Relaxed surfaces of BaScCuSe3 (Cmcm)

Miller indices refer to the conventional cell with roughly a = 4.0 Å, b = 13.8 Å, c = 10.2 Å. A slab's termination, or an adsorbate's site, needn't be the most stable one. Unless it was free, the lattice is the bulk crystal's, which may come from another functional.

A (130) slab (8 Ba, 8 Cu, 8 Sc and 24 Se atoms), relaxed in r2SCAN+rVV10:
48
Lattice="9.1913 0 0 0 10.1942 0 0 0 27.3386" pbc="T T F"
Cu 5.458 2.549 8.423
Se 3.125 2.549 8.462
Ba 9.12 2.549 8.5
Se 6.487 0.501 8.79
Se 6.487 4.596 8.79
Sc 3.904 0.073 9.396
Sc 3.904 5.024 9.396
Se 1.215 5.585 9.446
Se 1.215 9.706 9.446
Se 4.506 7.646 9.479
Ba 7.839 7.646 9.626
Cu 2.201 7.646 10.251
Cu 2.907 2.549 10.897
Ba 6.536 2.549 11.516
Se 0.543 2.549 11.596
Se 3.876 0.579 11.944
Se 3.876 4.518 11.944
Sc 1.152 5.118 12.138
Sc 1.152 10.173 12.138
Se 7.712 5.648 12.445
Se 7.712 9.644 12.445
Se 1.897 7.646 12.694
Ba 5.112 7.646 12.709
Cu 8.737 7.646 13.307
Cu 0.185 2.549 14.032
Ba 3.811 2.549 14.629
Se 7.026 2.549 14.645
Se 1.211 0.55 14.893
Se 1.211 4.547 14.893
Sc 7.77 0.021 15.201
Sc 7.77 5.076 15.201
Se 5.047 5.676 15.395
Se 5.047 9.616 15.395
Se 8.38 7.646 15.742
Ba 2.387 7.646 15.823
Cu 6.016 7.646 16.441
Cu 6.722 2.549 17.087
Ba 1.084 2.549 17.713
Se 7.707 0.488 17.892
Se 4.417 2.549 17.86
Se 7.707 4.609 17.892
Sc 5.019 5.17 17.942
Sc 5.019 10.121 17.942
Se 2.435 5.598 18.548
Se 2.435 9.693 18.548
Ba 8.994 7.646 18.838
Cu 3.465 7.646 18.916
Se 5.798 7.646 18.876

A (011) slab (6 Ba, 6 Cu, 6 Sc and 18 Se atoms), relaxed in r2SCAN+rVV10:
36
Lattice="4.0406 0 0 0 17.1727 0 0 0 28.6564" pbc="T T F"
Cu 0 0.564 8.33
Se 2.02 1.745 8.502
Se 0 15.421 8.754
Se 2.02 6.365 9.558
Sc 2.02 16.638 10.058
Ba 0 3.608 10.169
Sc 0 8.036 10.335
Se 2.02 9.893 10.389
Ba 0 12.49 10.403
Se 0 0.625 11.711
Se 2.02 14.468 11.792
Cu 2.02 6.232 11.954
Cu 0 15.548 12.577
Se 2.02 3.978 12.82
Se 0 7.358 12.832
Se 0 11.877 13.657
Ba 2.02 0.766 14.244
Sc 0 5.07 14.328
Sc 2.02 13.656 14.328
Ba 2.02 9.373 14.412
Se 0 15.435 14.999
Se 0 2.781 15.825
Se 2.02 6.161 15.836
Cu 0 11.764 16.08
Cu 2.02 3.907 16.702
Se 0 9.514 16.945
Se 2.02 12.844 16.865
Se 2.02 0.246 18.268
Sc 0 2.103 18.322
Ba 0 14.822 18.253
Ba 0 6.531 18.487
Sc 2.02 10.674 18.599
Se 2.02 3.775 19.099
Se 0 11.891 19.902
Se 2.02 8.394 20.155
Cu 0 9.575 20.326

A (131) slab (8 Ba, 8 Cu, 8 Sc and 24 Se atoms), relaxed in r2SCAN+rVV10 with the first 20 atoms held:
48
Lattice="9.1913 0 0 2.6644 10.6372 0 0 0 26.8944" pbc="T T F"
Sc 1.198 2.283 11.282
Se 7.704 2.7 11.753
Cu 2.879 9.956 12.303
Se 1.878 4.555 12.581
Se 3.883 7.774 12.572
Ba 5.101 4.515 12.715
Sc 10.389 7.167 12.738
Ba 6.486 9.82 12.76
Se 7.704 6.56 12.903
Se 9.709 9.78 12.894
Cu 8.708 4.379 13.172
Se 1.219 0.998 13.722
Sc 7.725 1.415 14.193
Se 5.04 1.832 14.664
Cu 9.406 9.089 15.214
Se 8.405 3.687 15.493
Se 10.41 6.907 15.483
Ba 2.436 3.647 15.626
Sc 7.725 6.3 15.649
Ba 3.822 8.953 15.671
Se 6.102 2.634 7.825
Sc 3.907 3.266 8.802
Se 1.273 3.465 8.854
Ba 7.79 5.236 9.429
Ba 6.469 0.074 9.645
Se 6.452 8.64 9.608
Se 4.55 5.55 9.681
Cu 2.77 0.073 9.838
Se 0.448 0.007 9.942
Se 10.359 7.429 10.023
Sc 3.847 8.088 10.036
Cu 2.151 5.252 10.211
Se 3.91 1.817 10.971
Se 5.032 5.653 15.76
Se 7.075 8.95 15.898
Cu 6.046 3.471 16.186
Se 7.677 0.046 16.811
Sc 4.992 0.728 16.976
Se 2.426 0.928 17.574
Cu 6.401 7.883 17.865
Ba 8.965 2.725 18.443
Sc 4.91 5.458 18.366
Se 7.658 5.971 18.449
Se 5.789 2.792 18.546
Ba 10.347 7.677 18.537
Cu 3.468 2.728 18.571
Se 2.361 4.74 18.861
Se 4.298 7.946 18.856
